Relaxed structures: Cu3Al with Au on 9 of 18 Cu sites

The cell and atoms relaxed within their starting symmetry. The learned potential PET-MAD chose the sites of any additives.

The crystal (Al6Au9Cu9), relaxed in r2SCAN:
24
Lattice="6.3886 0.0493 -0.0862 2.9946 6.4772 0.0928 0.3931 1.5172 8.4215" pbc="T T T"
Au 5.713 1.541 0.11
Cu 6.742 6.127 0.432
Al 4.09 5.972 0.887
Au 2.182 4.142 1.314
Au 5.711 3.916 1.652
Al 3.798 2.131 1.93
Cu 1.071 1.958 2.402
Au 8.559 6.649 2.742
Au 5.696 6.41 2.964
Cu 3.773 4.532 3.435
Al 7.459 4.34 3.723
Cu 5.518 2.535 4.024
Au 2.812 2.311 4.487
Al 3.823 6.968 4.821
Cu 7.461 6.711 5.173
Au 5.469 4.9 5.462
Cu 2.732 4.706 5.821
Cu 7.181 2.934 5.989
Al 4.492 2.628 6.449
Cu 5.534 7.303 6.879
Au 9.196 7.091 7.104
Al 7.203 5.318 7.487
Cu 4.518 5.133 7.911
Au 2.573 3.224 8.125
